Relaxed structures from a DFT study of B2 adsorbed on Mo(321)

They can include metastable forms and reference structures, such as a clean host or a free molecule. Learned potentials proposed many of the starting structures, and made any amorphous part.

A slab (B2Mo66), relaxed in rev-vdW-DF2 with the first 30 atoms held:
68
Lattice="9.9571 0 0 -1.9914 11.1768 0 0 0 22.5" pbc="T T F"
Mo 0 0 6
Mo 7.966 1.863 6
Mo 5.974 3.726 6
Mo 3.983 5.588 6
Mo 1.991 7.451 6
Mo 0 9.314 6
Mo 2.987 0.532 6.841
Mo 0.996 2.395 6.841
Mo 8.961 4.258 6.841
Mo 6.97 6.121 6.841
Mo 4.978 7.983 6.841
Mo 2.987 9.846 6.841
Mo 5.974 1.065 7.683
Mo 3.983 2.927 7.683
Mo 1.991 4.79 7.683
Mo 0 6.653 7.683
Mo 7.966 8.516 7.683
Mo 5.974 10.379 7.683
Mo 8.961 1.597 8.525
Mo 6.97 3.46 8.525
Mo 4.978 5.322 8.525
Mo 2.987 7.185 8.525
Mo 0.996 9.048 8.525
Mo -0.996 10.911 8.525
Mo 3.983 0.266 9.366
Mo 1.991 2.129 9.366
Mo 0 3.992 9.366
Mo 7.966 5.854 9.366
Mo 5.974 7.717 9.366
Mo 3.983 9.58 9.366
Mo 7.003 0.769 10.189
Mo 4.967 2.666 10.153
Mo 2.993 4.521 10.206
Mo 1.013 6.383 10.227
Mo -0.977 8.24 10.222
Mo 6.991 10.103 10.237
Mo 0.038 1.313 11.09
Mo 8.031 3.185 11.057
Mo 6.011 5.037 11.056
Mo 4.026 6.894 11.081
Mo 2.03 8.756 11.076
Mo 0.041 10.618 11.084
Mo 3.013 1.855 11.902
Mo 1.049 3.713 11.909
Mo -0.943 5.564 11.915
Mo 7.014 7.407 11.938
Mo 5.018 9.29 11.927
Mo 3.009 11.133 11.909
Mo 5.971 2.351 12.483
Mo 8.002 0.546 12.836
Mo 4.001 4.255 12.775
Mo 2.016 6.13 12.786
Mo 0.021 7.997 12.788
Mo 7.982 9.848 12.784
Mo 1.022 1.085 13.509
Mo 4.958 6.693 13.518
Mo 2.961 8.51 13.495
Mo 0.991 10.384 13.497
Mo 8.892 2.921 13.572
Mo 6.943 4.715 13.592
Mo 1.948 3.435 14.229
Mo -0.042 5.305 14.222
Mo 7.944 7.177 14.242
Mo 5.953 9.026 14.242
Mo 3.994 10.984 14.238
Mo 4.139 1.665 14.296
B 5.354 3.474 14.449
B 6.748 2.422 14.505

A slab (B2Mo66), relaxed in rev-vdW-DF2 with the first 30 atoms held:
68
Lattice="9.9571 0 0 -1.9914 11.1768 0 0 0 22.5" pbc="T T F"
Mo 0 0 6
Mo 7.966 1.863 6
Mo 5.974 3.726 6
Mo 3.983 5.588 6
Mo 1.991 7.451 6
Mo 0 9.314 6
Mo 2.987 0.532 6.841
Mo 0.996 2.395 6.841
Mo 8.961 4.258 6.841
Mo 6.97 6.121 6.841
Mo 4.978 7.983 6.841
Mo 2.987 9.846 6.841
Mo 5.974 1.065 7.683
Mo 3.983 2.927 7.683
Mo 1.991 4.79 7.683
Mo 0 6.653 7.683
Mo 7.966 8.516 7.683
Mo 5.974 10.379 7.683
Mo 8.961 1.597 8.525
Mo 6.97 3.46 8.525
Mo 4.978 5.322 8.525
Mo 2.987 7.185 8.525
Mo 0.996 9.048 8.525
Mo -0.996 10.911 8.525
Mo 3.983 0.266 9.366
Mo 1.991 2.129 9.366
Mo 0 3.992 9.366
Mo 7.966 5.854 9.366
Mo 5.974 7.717 9.366
Mo 3.983 9.58 9.366
Mo 6.991 0.795 10.225
Mo 5.001 2.663 10.213
Mo 3.009 4.514 10.217
Mo 1.014 6.372 10.215
Mo -0.988 8.246 10.218
Mo 6.98 10.106 10.194
Mo 0.039 1.304 11.074
Mo 8.008 3.169 11.065
Mo 6.024 5.04 11.076
Mo 4.028 6.892 11.069
Mo 2.032 8.758 11.05
Mo 0.043 10.615 11.055
Mo 5.028 0.002 11.881
Mo 3.025 1.827 11.916
Mo 1.031 3.682 11.911
Mo -0.961 5.564 11.925
Mo 7.002 7.45 11.938
Mo 4.985 9.317 11.873
Mo 7.948 9.87 12.724
Mo 7.968 0.524 12.764
Mo 5.991 2.416 12.778
Mo 4 4.25 12.768
Mo 2.027 6.09 12.777
Mo 0.081 7.934 12.774
Mo 0.964 1.068 13.545
Mo 8.938 2.931 13.483
Mo 6.948 4.797 13.495
Mo 4.97 6.652 13.501
Mo 2.961 8.521 13.47
Mo 1.002 10.369 13.51
Mo 3.961 1.568 14.231
Mo 1.975 3.419 14.219
Mo -0.018 5.289 14.242
Mo 3.924 10.923 14.229
Mo 8.056 7.252 14.277
Mo 5.78 9.056 14.298
B -0.654 9.282 14.482
B 7.756 9.374 14.953

A slab (B2Mo66), relaxed in rev-vdW-DF2 with the first 30 atoms held:
68
Lattice="9.9571 0 0 -1.9914 11.1768 0 0 0 22.5" pbc="T T F"
Mo 0 0 6
Mo 7.966 1.863 6
Mo 5.974 3.726 6
Mo 3.983 5.588 6
Mo 1.991 7.451 6
Mo 0 9.314 6
Mo 2.987 0.532 6.841
Mo 0.996 2.395 6.841
Mo 8.961 4.258 6.841
Mo 6.97 6.121 6.841
Mo 4.978 7.983 6.841
Mo 2.987 9.846 6.841
Mo 5.974 1.065 7.683
Mo 3.983 2.927 7.683
Mo 1.991 4.79 7.683
Mo 0 6.653 7.683
Mo 7.966 8.516 7.683
Mo 5.974 10.379 7.683
Mo 8.961 1.597 8.525
Mo 6.97 3.46 8.525
Mo 4.978 5.322 8.525
Mo 2.987 7.185 8.525
Mo 0.996 9.048 8.525
Mo -0.996 10.911 8.525
Mo 3.983 0.266 9.366
Mo 1.991 2.129 9.366
Mo 0 3.992 9.366
Mo 7.966 5.854 9.366
Mo 5.974 7.717 9.366
Mo 3.983 9.58 9.366
Mo 6.992 0.792 10.206
Mo 4.991 2.658 10.219
Mo 3.004 4.513 10.2
Mo 1.009 6.371 10.23
Mo -0.977 8.241 10.21
Mo 6.988 10.107 10.208
Mo 0.048 1.307 11.064
Mo 8.008 3.182 11.08
Mo 6.014 5.032 11.091
Mo 4.002 6.9 11.061
Mo 2.033 8.761 11.061
Mo 0.035 10.617 11.07
Mo 3.03 1.824 11.9
Mo 1.037 3.704 11.912
Mo -0.957 5.569 11.902
Mo 7.015 7.424 11.918
Mo 5.022 9.311 11.906
Mo 3.025 11.137 11.895
Mo 3.962 4.262 12.739
Mo 8.027 0.524 12.762
Mo 6.05 2.324 12.781
Mo 1.994 6.13 12.762
Mo 0.017 7.996 12.787
Mo 7.992 9.841 12.758
Mo 0.997 1.089 13.501
Mo 8.982 2.933 13.487
Mo 2.949 8.547 13.5
Mo 0.94 10.36 13.49
Mo 6.888 4.758 13.59
Mo 4.937 6.776 13.552
Mo 3.995 1.546 14.248
Mo 2.018 3.443 14.25
Mo -0.037 5.299 14.2
Mo 7.938 7.189 14.218
Mo 5.975 9.105 14.241
Mo 3.95 10.883 14.226
B 5.213 3.409 14.536
B 4.927 4.99 14.689
